Triclinic Y4N2STeSe from first principles

This crystal was modelled from Y4N2STe2 (C2/m; itself a constructed crystal) by replacing 50% of the Te by Se in an ordered pattern, then rearranging the Se and Te atoms into a pattern of space group P-1.

Structure relaxed by HSE06 in the program VASP. Relaxed separately: r2SCAN (VASP).

Computing times, on virtual CPUs of a shared Intel Xeon server
Method | k-points | One run
HSE06 (VASP) | 2×2×2 | 12 min on 16 CPUs
r2SCAN (VASP) | 3×3×3 | 5.2 min on 6 CPUs
mBJ (VASP) | 3×3×3 | 32 min on 4 CPUs
M06-SX (VASP) | 2×2×2 | 8.6 min on 16 CPUs
One run is the wall time to compute the 18-atom cell from scratch, at fixed geometry with those k-points, plus any analysis of its bands, orbitals and charges, which differs between methods. Semilocal runs correct the energies, forces and stresses of HSE06 (VASP) for a coarse k-mesh, and a single run's time leaves them out.

Spin-orbit coupling is left out of the properties listed below, though the crystal holds Te. The formation energy's elemental references include the S8 molecule. The HSE06 k-mesh is coarse, which can put its gap about 0.05 eV off.

The crystal is triclinic (P-1). Its primitive cell in extended XYZ format, in Å:
18
Lattice="4.4505 1.9751 5.0796 -0.0023 7.9149 -0.0035 -5.7829 -1.9793 5.1496" pbc="T T T"
N 0.465 5.949 8.041
N 0.477 1.96 8.027
N -1.821 5.92 2.063
N -1.831 1.993 2.082
S -1.325 -0.001 10.198
S -1.361 3.951 10.14
Y 1.781 5.907 6.258
Y 1.824 2 6.255
Y -3.137 5.962 3.847
Y -3.178 1.953 3.854
Y 0.29 5.878 1.922
Y 0.308 2.041 1.94
Y -1.646 5.99 8.183
Y -1.662 1.913 8.168
Se -2.546 -0.01 6.235
Se 1.192 3.963 3.873
Te -2.289 3.957 6.083
Te 0.933 7.911 4.022

Property | HSE06 | r2SCAN
Band gap (eV) | 2.18 | 1.74
Formation energy (eV/atom) | −2.008 | −2.093
Volume per atom (Å³) | 23.00 | 23.19

In HSE06 the gap is indirect; the valence edge is mainly Te p and Se p. PBEsol in the program Quantum ESPRESSO disagrees on the band gap, giving 1.17 eV. Local-orbital LDA in the program SIESTA disagrees on the band gap, giving 1.19 eV.

At 0 K, the machine-learned potential SevenNet-l3i5+D3(BJ) finds no imaginary vibration in a supercell of 36 atoms.